Relaxed point defects in InN3Li6 (Cc)

Each is one defect in a periodic cell, named by the atoms that it adds and removes. Nearby atoms may have rearranged, and its site needn't be the most stable one. Unless it was free, the lattice is the bulk crystal's, which may come from another functional.

One In vacancy (In11Li72N36, net moment 2 μB), relaxed in r2SCAN:
119
Lattice="6.9485 -5.3462 -5.9212 -13.897 0 11.8424 -11.0073 0 -6.2772" pbc="T T T"
N -5.965 -4.414 -9.944
Li -3.947 -4.426 -9.744
In -7.157 -4.394 -8.086
In -2.644 -4.375 -7.426
Li -8.583 -2.272 -7.192
N -6.424 -2.671 -6.991
N -0.457 -4.454 -6.881
Li -4.399 -2.619 -6.483
Li 3.126 -4.706 -6.347
Li -9.164 -4.401 -6.28
Li -5.718 -4.421 -5.88
N -9.842 -2.644 -5.612
N -3.704 -4.469 -5.452
Li 0.577 -4.958 -5.126
Li -7.146 -2.705 -5.142
Li -1.651 -4.052 -4.979
Li -11.179 -4.854 -4.698
In -9.047 -0.861 -4.553
Li -3.551 -2.722 -4.247
Li 2.601 -4.344 -4.106
Li -9.026 -3.874 -4.142
N -6.928 -0.867 -4.063
N -6.959 -4.418 -3.957
N -12.879 -2.731 -4.019
Li -4.96 -0.611 -3.889
N -0.804 -2.656 -3.784
Li -10.864 -2.487 -3.824
Li -4.949 -4.488 -3.633
Li 1.172 -2.704 -3.288
Li -13.356 -4.466 -3.231
Li -6.22 -2.572 -3.021
Li -0.552 -4.507 -2.921
Li -12.173 -0.789 -2.761
N -10.152 -0.886 -2.579
N -10.128 -4.468 -2.493
Li -3.215 -0.835 -2.422
N -4.233 -2.672 -2.349
Li -13.944 -2.412 -2.303
Li -7.918 -1.149 -2.285
N 1.679 -4.5 -2.108
Li -11.818 -3.428 -2.09
Li -1.827 -2.639 -2.071
In -7.953 -4.436 -1.934
In -15.504 -4.427 -1.463
Li -15.613 -1.174 -1.454
In -3.482 -4.521 -1.43
Li -9.676 -2.536 -1.374
Li -5.618 -0.668 -1.299
N -13.297 -4.493 -1.227
Li 0.354 -3.335 -1.182
N -13.389 -0.874 -1.079
N -1.365 -4.476 -0.881
Li -5.521 -3.153 -0.866
N -7.382 -2.589 -0.922
Li -17.326 -2.699 -0.801
N -1.685 -0.896 -0.832
Li -3.636 -1.906 -0.621
Li -11.33 -0.937 -0.643
Li 0.429 -0.845 -0.431
Li -10.854 -4.531 -0.342
Li -7.982 -0.863 -0.114
Li -12.698 -2.734 0.059
N -16.791 -4.463 0.309
Li -6.659 -4.676 0.44
Li -0.918 -2.687 0.382
N -16.643 -0.85 0.408
N -4.622 -4.452 0.539
N -10.655 -2.699 0.456
N -4.689 -0.853 0.745
Li -13.954 -4.419 0.765
Li -8.515 -3.05 0.759
Li -2.491 -4.197 0.906
Li -6.387 -2.001 0.892
In -14.445 -0.924 0.852
Li -18.111 -1.953 1.307
In -2.491 -0.89 1.268
Li -15.932 -3.049 1.564
In -10.022 -0.965 1.588
Li -4.261 -2.814 1.835
N -19.852 -0.868 1.795
Li -10.102 -4.193 1.904
N -13.868 -2.703 1.949
N -7.809 -0.892 1.919
N -7.906 -4.486 2.115
Li -11.862 -2.826 2.313
Li -16.563 -0.847 2.443
Li -5.899 -4.427 2.622
Li -5.536 -0.895 2.711
Li -13.765 -4.459 2.972
Li -19.224 -2.756 3.1
Li -7.348 -2.713 3.104
Li -13.16 -1.002 3.125
N -17.167 -2.597 3.275
N -11.148 -0.934 3.46
N -11.291 -4.512 3.551
N -5.221 -2.702 3.649
Li -18.638 -0.444 3.567
Li -20.849 -1.126 3.691
Li -14.79 -2.517 3.824
Li -8.677 -1.053 3.817
Li -8.621 -4.404 4.019
Li -10.407 -2.491 4.564
Li -12.543 -3.534 4.73
Li -16.622 -1.156 4.659
N -14.309 -0.92 5.037
Li -6.659 -0.293 4.983
N -8.38 -2.647 5.103
Li -12.245 -0.978 5.259
Li -19.828 -0.907 5.862
Li -8.58 -0.91 6.085
Li -7.824 -4.364 6.172
Li -13.726 -2.562 6.274
N -11.588 -2.751 6.441
N -17.626 -0.986 6.431
Li -9.436 -2.878 7.018
In -15.534 -0.927 6.966
In -11.051 -0.933 7.612
Li -14.186 -0.89 9.165
N -12.101 -0.882 9.563
